Relaxed structures from a DFT study of Co on Ir's site at the 1/2⟨110⟩ edge dislocation in Ir (Fm-3m)

They can include metastable forms and reference structures, such as a clean host or a free molecule. Learned potentials proposed many of the starting structures, and made any amorphous part.

The defect in the dipole's cell (CoIr743, net moment 0.7 μB), relaxed in PBEsol with the first 504 atoms held:
744
Lattice="42.242 0 0 0.0701 26.5451 2.3458 0 0 9.383" pbc="T T T"
Ir 19.674 1.133 0.743
Ir 2.668 1.22 0.73
Ir 16.853 1.278 0.72
Ir 5.489 1.352 0.706
Ir 8.315 1.439 0.677
Ir 11.181 1.449 0.669
Ir 14.026 1.4 0.69
Ir 28.224 7.383 0.734
Ir 30.926 7.353 0.733
Ir 33.63 7.372 0.733
Ir 36.332 7.435 0.734
Ir 25.526 7.457 0.736
Ir 39.026 7.532 0.736
Ir 22.84 7.565 0.741
Ir 41.702 7.654 0.747
Ir 28.086 0.762 0.802
Ir 25.286 0.861 0.784
Ir 22.484 0.992 0.763
Ir 42.103 1.085 0.75
Ir 20.177 7.7 0.76
Ir 2.107 7.796 0.775
Ir 17.555 7.863 0.803
Ir 4.707 7.96 0.83
Ir 7.276 8.044 0.896
Ir 9.841 8.022 0.949
Ir 12.414 8.031 0.931
Ir 14.977 8.009 0.867
Ir 6.8 3.602 1.431
Ir 9.733 3.622 1.377
Ir 12.665 3.618 1.392
Ir 26.747 3.003 1.547
Ir 23.969 3.109 1.533
Ir 37.836 3.08 1.538
Ir 21.181 3.238 1.515
Ir 40.616 3.198 1.523
Ir 1.162 3.329 1.503
Ir 18.383 3.382 1.49
Ir 3.962 3.468 1.474
Ir 15.565 3.534 1.456
Ir 26.924 9.634 1.507
Ir 24.257 9.728 1.515
Ir 0.686 9.95 1.541
Ir 21.604 9.854 1.529
Ir 21.813 16.566 1.547
Ir 29.52 2.937 1.554
Ir 32.292 2.931 1.555
Ir 35.063 2.984 1.55
Ir 18.97 10.005 1.554
Ir 3.313 10.1 1.57
Ir 5.931 10.223 1.606
Ir 13.737 10.248 1.623
Ir 16.351 10.158 1.589
Ir 8.541 10.271 1.633
Ir 11.137 10.272 1.638
Ir 19.172 16.71 1.567
Ir 16.514 16.827 1.579
Ir 5.818 16.881 1.584
Ir 8.494 16.936 1.588
Ir 11.169 16.945 1.59
Ir 13.844 16.908 1.586
Ir 8.284 5.759 2.011
Ir 11.192 5.761 1.983
Ir 14.15 5.728 2.069
Ir 17.116 5.632 2.23
Ir 5.264 5.703 2.182
Ir 30.916 5.138 2.314
Ir 25.435 5.249 2.306
Ir 28.178 5.171 2.312
Ir 33.652 5.159 2.313
Ir 36.393 5.227 2.308
Ir 39.138 5.327 2.3
Ir 22.684 5.359 2.296
Ir 41.892 5.447 2.288
Ir 19.923 5.49 2.277
Ir 2.424 5.579 2.26
Ir 25.635 11.898 2.285
Ir 22.99 12.017 2.301
Ir 20.355 12.164 2.323
Ir 1.937 12.261 2.339
Ir 23.235 18.714 2.306
Ir 20.597 18.867 2.339
Ir 21.048 25.434 2.341
Ir 1.424 25.523 2.329
Ir 4.221 25.648 2.309
Ir 18.241 25.573 2.321
Ir 7.017 25.749 2.291
Ir 15.44 25.696 2.301
Ir 9.823 25.798 2.282
Ir 12.638 25.779 2.285
Ir 17.726 12.317 2.352
Ir 4.569 12.395 2.368
Ir 15.094 12.433 2.383
Ir 7.204 12.476 2.398
Ir 9.835 12.503 2.415
Ir 12.462 12.49 2.409
Ir 17.926 18.993 2.353
Ir 4.428 19.056 2.357
Ir 7.128 19.131 2.358
Ir 15.235 19.091 2.356
Ir 9.832 19.166 2.358
Ir 12.534 19.152 2.358
Ir 23.864 25.29 2.364
Ir 6.901 1.404 3.036
Ir 12.611 1.437 3.022
Ir 9.741 1.451 3.015
Ir 26.686 0.806 3.139
Ir 23.885 0.924 3.119
Ir 40.702 1.019 3.105
Ir 21.08 1.062 3.099
Ir 1.263 1.153 3.086
Ir 18.266 1.205 3.077
Ir 4.078 1.289 3.065
Ir 15.44 1.345 3.052
Ir 26.874 7.415 3.08
Ir 29.575 7.362 3.079
Ir 32.278 7.357 3.079
Ir 34.981 7.399 3.079
Ir 24.181 7.507 3.083
Ir 37.68 7.48 3.08
Ir 21.505 7.63 3.094
Ir 40.367 7.59 3.086
Ir 0.788 7.722 3.104
Ir 18.86 7.777 3.123
Ir 3.413 7.877 3.145
Ir 24.372 14.179 3.08
Ir 21.742 14.33 3.109
Ir 19.109 14.479 3.132
Ir 3.196 14.561 3.144
Ir 16.465 14.604 3.149
Ir 19.435 21.139 3.143
Ir 5.723 21.307 3.128
Ir 13.938 21.339 3.125
Ir 16.682 21.254 3.132
Ir 8.463 21.368 3.123
Ir 11.2 21.38 3.123
Ir 16.264 7.949 3.179
Ir 5.994 8.019 3.209
Ir 13.695 8.034 3.247
Ir 5.849 14.661 3.157
Ir 8.505 14.715 3.168
Ir 11.159 14.723 3.171
Ir 13.813 14.687 3.163
Ir 22.2 21.005 3.166
Ir 8.557 8.041 3.273
Ir 11.129 8.018 3.297
Ir 8.262 3.624 3.741
Ir 11.193 3.619 3.722
Ir 19.783 3.308 3.849
Ir 2.56 3.398 3.836
Ir 5.374 3.54 3.803
Ir 16.979 3.456 3.82
Ir 14.134 3.597 3.773
Ir 28.261 9.602 3.85
Ir 30.906 2.926 3.9
Ir 28.134 2.964 3.897
Ir 33.677 2.951 3.899
Ir 36.449 3.028 3.89
Ir 25.36 3.052 3.886
Ir 39.225 3.137 3.877
Ir 22.576 3.172 3.871
Ir 42.009 3.262 3.859
Ir 25.59 9.676 3.856
Ir 22.928 9.787 3.867
Ir 20.285 9.927 3.886
Ir 41.608 9.879 3.876
Ir 2.001 10.024 3.9
Ir 17.659 10.085 3.916
Ir 4.623 10.17 3.934
Ir 23.126 16.487 3.878
Ir 20.495 16.641 3.904
Ir 4.482 16.838 3.927
Ir 17.845 16.773 3.92
Ir 7.156 16.914 3.933
Ir 9.832 16.946 3.935
Ir 12.507 16.933 3.934
Ir 15.18 16.873 3.929
Ir 20.944 23.258 3.926
Ir 18.154 23.39 3.906
Ir 4.286 23.459 3.897
Ir 7.058 23.548 3.886
Ir 15.374 23.501 3.892
Ir 9.83 23.593 3.882
Ir 12.601 23.575 3.884
Ir 15.043 10.213 3.953
Ir 7.238 10.257 3.968
Ir 9.84 10.274 3.984
Ir 12.435 10.265 3.979
Ir 23.743 23.113 3.952
Ir 9.744 5.763 4.33
Ir 6.777 5.737 4.43
Ir 12.648 5.752 4.35
Ir 15.676 5.691 4.517
Ir 24.061 5.301 4.647
Ir 37.765 5.274 4.65
Ir 21.305 5.423 4.634
Ir 40.514 5.385 4.641
Ir 1.031 5.513 4.623
Ir 3.833 5.646 4.58
Ir 18.526 5.561 4.604
Ir 24.311 11.953 4.638
Ir 5.619 25.703 4.646
Ir 14.04 25.745 4.637
Ir 8.418 25.781 4.63
Ir 11.232 25.798 4.628
Ir 29.547 5.148 4.66
Ir 32.284 5.142 4.66
Ir 26.807 5.205 4.655
Ir 35.022 5.188 4.657
Ir 21.671 12.089 4.657
Ir 19.04 12.241 4.683
Ir 3.253 12.332 4.699
Ir 5.886 12.443 4.729
Ir 16.41 12.382 4.713
Ir 13.778 12.468 4.744
Ir 21.922 18.794 4.672
Ir 19.265 18.933 4.693
Ir 16.582 19.046 4.701
Ir 5.777 19.098 4.703
Ir 13.885 19.127 4.703
Ir 8.48 19.154 4.704
Ir 11.183 19.165 4.704
Ir 25.277 25.217 4.721
Ir 22.454 25.363 4.698
Ir 19.644 25.504 4.677
Ir 2.823 25.587 4.665
Ir 16.84 25.638 4.656
Ir 8.52 12.495 4.755
Ir 11.148 12.501 4.761
Ir 19.675 1.132 5.434
Ir 42.103 1.085 5.442
Ir 2.668 1.22 5.422
Ir 16.853 1.279 5.411
Ir 5.489 1.353 5.398
Ir 8.315 1.439 5.369
Ir 11.181 1.449 5.36
Ir 14.027 1.4 5.381
Ir 28.224 7.383 5.425
Ir 30.926 7.353 5.424
Ir 33.63 7.372 5.425
Ir 36.332 7.435 5.425
Ir 25.526 7.457 5.427
Ir 39.026 7.532 5.428
Ir 22.84 7.565 5.433
Ir 41.702 7.653 5.439
Ir 23.057 14.252 5.441
Ir 28.086 0.762 5.494
Ir 25.286 0.861 5.475
Ir 22.484 0.992 5.455
Ir 20.177 7.7 5.451
Ir 2.107 7.796 5.467
Ir 17.555 7.863 5.494
Ir 4.706 7.96 5.521
Ir 20.427 14.406 5.467
Ir 17.789 14.546 5.487
Ir 4.521 14.617 5.497
Ir 7.177 14.694 5.509
Ir 9.832 14.725 5.517
Ir 12.485 14.711 5.514
Ir 15.139 14.652 5.502
Ir 23.603 20.935 5.532
Ir 20.814 21.075 5.497
Ir 18.057 21.2 5.483
Ir 4.352 21.263 5.477
Ir 7.094 21.343 5.471
Ir 15.309 21.3 5.474
Ir 9.832 21.38 5.468
Ir 12.568 21.366 5.469
Ir 7.276 8.044 5.588
Ir 9.841 8.022 5.641
Ir 12.414 8.031 5.622
Ir 14.977 8.009 5.559
Ir 15.564 3.534 6.148
Ir 6.8 3.602 6.122
Ir 9.733 3.622 6.068
Ir 12.665 3.618 6.084
Ir 29.52 2.937 6.245
Ir 32.292 2.931 6.246
Ir 26.747 3.003 6.238
Ir 35.063 2.984 6.241
Ir 23.969 3.109 6.225
Ir 37.836 3.08 6.229
Ir 21.181 3.238 6.207
Ir 40.616 3.198 6.214
Ir 1.162 3.329 6.194
Ir 18.384 3.381 6.181
Ir 3.962 3.468 6.166
Ir 26.924 9.634 6.198
Ir 24.257 9.728 6.206
Ir 0.686 9.95 6.232
Ir 21.604 9.854 6.221
Ir 18.97 10.005 6.245
Ir 21.813 16.566 6.238
Ir 2.897 23.403 6.249
Ir 16.763 23.449 6.244
Ir 5.673 23.508 6.236
Ir 13.988 23.544 6.232
Ir 8.444 23.577 6.229
Ir 11.215 23.592 6.228
Ir 3.313 10.1 6.262
Ir 5.931 10.223 6.298
Ir 13.737 10.248 6.314
Ir 16.351 10.158 6.28
Ir 8.541 10.271 6.324
Ir 11.137 10.272 6.33
Ir 19.172 16.71 6.259
Ir 16.514 16.827 6.271
Ir 5.818 16.881 6.276
Ir 8.494 16.936 6.28
Ir 11.169 16.945 6.281
Ir 13.844 16.908 6.277
Ir 22.343 23.187 6.283
Ir 19.548 23.326 6.261
Ir 8.284 5.759 6.702
Ir 11.192 5.761 6.675
Ir 14.15 5.728 6.76
Ir 17.116 5.632 6.922
Ir 5.264 5.703 6.873
Ir 30.916 5.138 7.006
Ir 25.435 5.249 6.998
Ir 28.178 5.17 7.004
Ir 33.652 5.159 7.005
Ir 36.393 5.227 7
Ir 39.138 5.327 6.992
Ir 22.684 5.359 6.987
Ir 41.892 5.447 6.98
Ir 19.923 5.49 6.968
Ir 2.424 5.579 6.952
Ir 25.635 11.898 6.976
Ir 22.99 12.017 6.993
Ir 20.355 12.164 7.015
Ir 1.936 12.261 7.031
Ir 17.726 12.317 7.043
Ir 23.235 18.714 6.997
Ir 20.597 18.867 7.031
Ir 17.926 18.993 7.044
Ir 4.428 19.056 7.048
Ir 7.128 19.131 7.049
Ir 15.235 19.091 7.048
Ir 9.832 19.166 7.05
Ir 12.534 19.152 7.049
Ir 21.048 25.434 7.033
Ir 1.424 25.523 7.02
Ir 4.221 25.648 7.001
Ir 18.241 25.573 7.013
Ir 7.017 25.749 6.983
Ir 15.441 25.696 6.992
Ir 9.823 25.798 6.973
Ir 12.638 25.779 6.977
Ir 4.569 12.395 7.059
Ir 15.094 12.433 7.075
Ir 7.204 12.476 7.089
Ir 9.835 12.503 7.106
Ir 12.462 12.49 7.101
Ir 23.864 25.29 7.055
Ir 15.44 1.345 7.743
Ir 6.901 1.405 7.728
Ir 12.611 1.437 7.714
Ir 9.741 1.451 7.706
Ir 26.686 0.806 7.831
Ir 23.885 0.924 7.811
Ir 40.702 1.019 7.797
Ir 21.08 1.062 7.791
Ir 1.264 1.153 7.778
Ir 18.266 1.205 7.769
Ir 4.078 1.289 7.756
Ir 26.874 7.415 7.772
Ir 29.575 7.362 7.77
Ir 32.278 7.357 7.77
Ir 34.981 7.399 7.771
Ir 24.181 7.507 7.775
Ir 37.68 7.48 7.772
Ir 21.505 7.63 7.786
Ir 40.367 7.59 7.777
Ir 0.788 7.722 7.796
Ir 18.86 7.777 7.815
Ir 3.413 7.877 7.837
Ir 24.372 14.179 7.771
Ir 21.742 14.33 7.801
Ir 19.109 14.479 7.824
Ir 3.196 14.561 7.835
Ir 16.465 14.604 7.841
Ir 5.849 14.661 7.849
Ir 19.435 21.139 7.835
Ir 5.723 21.307 7.819
Ir 13.938 21.339 7.817
Ir 16.682 21.254 7.824
Ir 8.463 21.368 7.815
Ir 11.2 21.38 7.814
Ir 16.264 7.949 7.87
Ir 5.994 8.019 7.9
Ir 13.695 8.034 7.938
Ir 8.505 14.715 7.86
Ir 11.159 14.723 7.863
Ir 13.813 14.687 7.855
Ir 22.2 21.005 7.857
Ir 8.558 8.041 7.964
Ir 11.129 8.018 7.988
Ir 8.262 3.625 8.433
Ir 11.194 3.619 8.413
Ir 19.783 3.308 8.541
Ir 2.56 3.398 8.527
Ir 5.374 3.54 8.494
Ir 16.979 3.456 8.511
Ir 14.134 3.597 8.465
Ir 28.261 9.602 8.542
Ir 25.59 9.676 8.547
Ir 30.906 2.926 8.592
Ir 28.134 2.964 8.589
Ir 33.677 2.951 8.591
Ir 36.449 3.028 8.582
Ir 25.359 3.052 8.578
Ir 39.225 3.137 8.568
Ir 22.576 3.172 8.562
Ir 42.009 3.262 8.551
Ir 22.928 9.787 8.558
Ir 20.285 9.927 8.577
Ir 41.608 9.879 8.567
Ir 2.001 10.024 8.591
Ir 17.659 10.085 8.608
Ir 4.623 10.17 8.625
Ir 15.043 10.213 8.644
Ir 23.126 16.487 8.569
Ir 20.495 16.641 8.596
Ir 4.482 16.838 8.619
Ir 17.845 16.773 8.612
Ir 7.156 16.914 8.624
Ir 9.832 16.946 8.627
Ir 12.507 16.933 8.625
Ir 15.18 16.873 8.62
Ir 23.743 23.113 8.644
Ir 20.944 23.258 8.617
Ir 18.154 23.39 8.598
Ir 4.286 23.459 8.588
Ir 7.058 23.548 8.577
Ir 15.374 23.501 8.583
Ir 9.83 23.593 8.574
Ir 12.601 23.575 8.575
Ir 7.238 10.257 8.659
Ir 9.84 10.274 8.675
Ir 12.435 10.265 8.671
Ir 9.744 5.764 9.022
Ir 12.648 5.752 9.041
Ir 6.776 5.737 9.122
Ir 15.676 5.691 9.209
Ir 26.807 5.205 9.347
Ir 35.022 5.188 9.348
Ir 24.061 5.301 9.339
Ir 37.765 5.274 9.342
Ir 21.305 5.423 9.326
Ir 40.515 5.385 9.332
Ir 1.031 5.513 9.315
Ir 3.833 5.646 9.271
Ir 18.526 5.561 9.295
Ir 24.311 11.953 9.33
Ir 21.671 12.089 9.349
Ir 16.84 25.638 9.348
Ir 5.619 25.703 9.337
Ir 14.04 25.745 9.329
Ir 8.418 25.781 9.322
Ir 11.232 25.798 9.319
Ir 29.547 5.148 9.351
Ir 32.284 5.142 9.352
Ir 19.04 12.241 9.374
Ir 3.253 12.332 9.39
Ir 5.886 12.443 9.421
Ir 16.41 12.382 9.404
Ir 8.52 12.495 9.446
Ir 13.777 12.468 9.436
Ir 21.922 18.794 9.363
Ir 19.265 18.933 9.385
Ir 16.582 19.046 9.392
Ir 5.777 19.098 9.395
Ir 13.885 19.127 9.395
Ir 8.48 19.154 9.395
Ir 11.183 19.165 9.395
Ir 25.277 25.217 9.413
Ir 22.454 25.363 9.389
Ir 19.644 25.504 9.369
Ir 2.823 25.587 9.356
Ir 11.148 12.501 9.452
Ir 23.057 14.252 10.132
Ir 20.427 14.406 10.159
Ir 17.789 14.546 10.179
Ir 4.521 14.617 10.188
Ir 7.177 14.694 10.201
Ir 9.832 14.725 10.209
Ir 12.485 14.711 10.206
Ir 15.139 14.652 10.194
Ir 23.603 20.935 10.224
Ir 20.814 21.075 10.189
Ir 18.057 21.2 10.175
Ir 4.352 21.263 10.168
Ir 7.094 21.343 10.162
Ir 15.309 21.3 10.166
Ir 9.832 21.38 10.16
Ir 12.568 21.366 10.161
Ir 2.897 23.403 10.941
Ir 16.763 23.449 10.936
Ir 5.673 23.508 10.928
Ir 13.988 23.544 10.924
Ir 8.444 23.577 10.92
Ir 11.215 23.592 10.92
Ir 22.343 23.187 10.975
Ir 19.548 23.326 10.952
Ir 30.902 0.714 0.808
Ir 33.709 0.744 0.805
Ir 36.505 0.832 0.788
Ir 39.3 0.952 0.768
Ir 32.264 16.256 1.45
Ir 29.598 9.583 1.502
Ir 32.273 9.576 1.501
Ir 34.949 9.615 1.505
Ir 37.622 9.698 1.511
Ir 40.284 9.813 1.522
Ir 27.057 16.295 1.476
Ir 29.666 16.257 1.452
Ir 34.86 16.282 1.465
Ir 24.439 16.41 1.513
Ir 37.468 16.373 1.511
Ir 40.09 16.525 1.546
Ir 0.488 16.666 1.567
Ir 3.146 16.788 1.578
Ir 30.976 18.509 2.128
Ir 33.558 18.495 2.12
Ir 25.83 18.548 2.245
Ir 28.401 18.484 2.175
Ir 28.289 11.825 2.271
Ir 30.943 11.796 2.264
Ir 33.597 11.81 2.269
Ir 36.253 11.871 2.283
Ir 38.904 11.979 2.297
Ir 41.544 12.116 2.317
Ir 36.098 18.492 2.26
Ir 38.671 18.674 2.313
Ir 41.305 18.823 2.344
Ir 40.861 25.388 2.346
Ir 1.735 18.951 2.355
Ir 29.522 25.077 2.417
Ir 32.401 25.06 2.416
Ir 35.229 25.125 2.394
Ir 26.692 25.154 2.389
Ir 38.045 25.246 2.364
Ir 29.638 14.028 3.024
Ir 32.264 14.02 3.021
Ir 27.005 14.075 3.047
Ir 34.895 14.054 3.043
Ir 35.108 0.781 3.144
Ir 37.903 0.891 3.124
Ir 37.528 14.144 3.077
Ir 40.16 14.286 3.105
Ir 0.553 14.431 3.127
Ir 0.225 21.095 3.147
Ir 2.978 21.212 3.136
Ir 29.492 0.731 3.152
Ir 32.305 0.723 3.154
Ir 36.867 20.826 3.23
Ir 25.016 20.865 3.219
Ir 39.7 20.962 3.168
Ir 28.014 20.781 3.392
Ir 30.946 20.758 3.449
Ir 33.886 20.754 3.408
Ir 30.936 9.574 3.847
Ir 33.611 9.591 3.849
Ir 25.747 16.342 3.84
Ir 28.361 16.266 3.807
Ir 30.96 16.25 3.795
Ir 33.555 16.254 3.804
Ir 36.163 16.306 3.844
Ir 36.286 9.652 3.854
Ir 38.954 9.752 3.862
Ir 38.78 16.447 3.879
Ir 41.409 16.596 3.904
Ir 1.816 16.729 3.919
Ir 40.96 23.214 3.93
Ir 1.506 23.343 3.911
Ir 32.425 22.887 4.05
Ir 35.332 22.929 3.995
Ir 26.569 22.962 3.987
Ir 38.162 23.071 3.954
Ir 29.484 22.9 4.052
Ir 29.679 18.498 4.487
Ir 32.259 18.496 4.476
Ir 29.616 11.805 4.612
Ir 32.269 11.798 4.611
Ir 34.925 11.839 4.62
Ir 26.962 11.856 4.623
Ir 37.58 11.92 4.635
Ir 27.114 18.499 4.555
Ir 34.811 18.467 4.556
Ir 24.538 18.626 4.623
Ir 37.369 18.586 4.631
Ir 40.225 12.046 4.653
Ir 0.619 12.189 4.673
Ir 39.982 18.752 4.678
Ir 0.396 18.889 4.696
Ir 3.079 19.006 4.703
Ir 36.639 25.184 4.724
Ir 39.456 25.32 4.701
Ir 42.264 25.457 4.683
Ir 28.104 25.105 4.751
Ir 30.963 25.064 4.767
Ir 33.815 25.083 4.757
Ir 28.322 14.045 5.379
Ir 30.95 14.02 5.366
Ir 33.577 14.03 5.377
Ir 25.688 14.12 5.409
Ir 36.212 14.088 5.409
Ir 38.844 14.215 5.438
Ir 30.899 0.718 5.5
Ir 33.708 0.746 5.496
Ir 36.505 0.833 5.479
Ir 39.301 0.953 5.46
Ir 41.476 14.36 5.463
Ir 1.873 14.499 5.482
Ir 38.296 20.895 5.539
Ir 41.086 21.031 5.502
Ir 1.602 21.155 5.487
Ir 26.483 20.815 5.638
Ir 35.401 20.782 5.658
Ir 29.503 20.763 5.789
Ir 32.397 20.751 5.788
Ir 32.254 16.247 6.146
Ir 29.662 16.256 6.145
Ir 29.598 9.584 6.194
Ir 32.273 9.577 6.193
Ir 34.949 9.616 6.196
Ir 37.622 9.699 6.203
Ir 40.283 9.814 6.214
Ir 27.055 16.295 6.168
Ir 34.857 16.27 6.171
Ir 24.438 16.409 6.205
Ir 37.467 16.377 6.211
Ir 40.089 16.525 6.241
Ir 0.488 16.666 6.259
Ir 3.146 16.788 6.27
Ir 25.15 23.038 6.313
Ir 36.754 23 6.319
Ir 39.561 23.144 6.288
Ir 0.114 23.28 6.266
Ir 28.01 22.91 6.365
Ir 30.957 22.898 6.406
Ir 33.888 22.884 6.378
Ir 30.968 18.51 6.815
Ir 25.829 18.548 6.937
Ir 28.397 18.486 6.867
Ir 33.533 18.461 6.859
Ir 28.29 11.826 6.963
Ir 30.945 11.801 6.957
Ir 33.597 11.811 6.961
Ir 36.253 11.87 6.975
Ir 38.902 11.985 6.99
Ir 41.543 12.118 7.008
Ir 36.068 18.51 6.974
Ir 38.66 18.677 7.004
Ir 41.301 18.823 7.034
Ir 1.732 18.95 7.047
Ir 40.862 25.389 7.038
Ir 29.525 25.075 7.107
Ir 32.399 25.067 7.111
Ir 35.229 25.126 7.086
Ir 26.691 25.155 7.081
Ir 38.048 25.252 7.06
Ir 29.639 14.031 7.717
Ir 32.266 14.027 7.717
Ir 27.006 14.076 7.739
Ir 34.895 14.054 7.738
Ir 29.492 0.73 7.844
Ir 32.307 0.723 7.845
Ir 35.108 0.783 7.835
Ir 37.902 0.889 7.815
Ir 37.527 14.149 7.769
Ir 40.159 14.288 7.798
Ir 0.552 14.432 7.819
Ir 0.223 21.094 7.839
Ir 2.977 21.211 7.827
Ir 36.874 20.826 7.919
Ir 25.017 20.866 7.911
Ir 39.697 20.963 7.861
Ir 33.874 20.724 8.12
Ir 28.011 20.783 8.083
Ir 30.965 20.756 8.143
Ir 30.936 9.575 8.538
Ir 33.611 9.59 8.54
Ir 36.286 9.652 8.545
Ir 25.749 16.344 8.532
Ir 28.364 16.269 8.499
Ir 30.967 16.26 8.487
Ir 33.567 16.273 8.503
Ir 36.153 16.317 8.54
Ir 38.954 9.753 8.553
Ir 38.771 16.456 8.571
Ir 41.406 16.598 8.596
Ir 1.814 16.73 8.611
Ir 40.959 23.213 8.622
Ir 1.506 23.342 8.603
Ir 29.489 22.897 8.74
Ir 32.428 22.889 8.748
Ir 35.328 22.919 8.684
Ir 26.568 22.962 8.678
Ir 38.16 23.073 8.65
Co 34.805 18.432 9.239
Ir 27.124 18.501 9.246
Ir 29.698 18.498 9.178
Ir 32.307 18.508 9.178
Ir 29.617 11.806 9.304
Ir 32.27 11.799 9.303
Ir 34.925 11.837 9.313
Ir 26.963 11.857 9.315
Ir 37.58 11.921 9.327
Ir 40.225 12.045 9.344
Ir 24.541 18.627 9.315
Ir 37.308 18.597 9.322
Ir 0.62 12.189 9.364
Ir 39.96 18.754 9.369
Ir 0.385 18.89 9.388
Ir 3.076 19.006 9.394
Ir 28.106 25.103 9.441
Ir 33.82 25.085 9.446
Ir 36.637 25.182 9.416
Ir 39.457 25.321 9.394
Ir 42.264 25.457 9.375
Ir 30.963 25.064 9.459
Ir 28.324 14.046 10.07
Ir 30.953 14.023 10.057
Ir 33.58 14.031 10.068
Ir 25.689 14.12 10.101
Ir 36.211 14.091 10.098
Ir 38.844 14.214 10.128
Ir 41.476 14.36 10.154
Ir 1.873 14.499 10.173
Ir 38.294 20.891 10.231
Ir 41.083 21.03 10.193
Ir 1.602 21.154 10.178
Ir 35.432 20.714 10.306
Ir 26.484 20.815 10.331
Ir 29.501 20.761 10.476
Ir 32.393 20.756 10.485
Ir 25.151 23.038 11.005
Ir 36.739 22.986 11.008
Ir 39.561 23.143 10.979
Ir 0.114 23.279 10.957
Ir 28.012 22.91 11.055
Ir 30.944 22.898 11.098
Ir 33.914 22.877 11.056
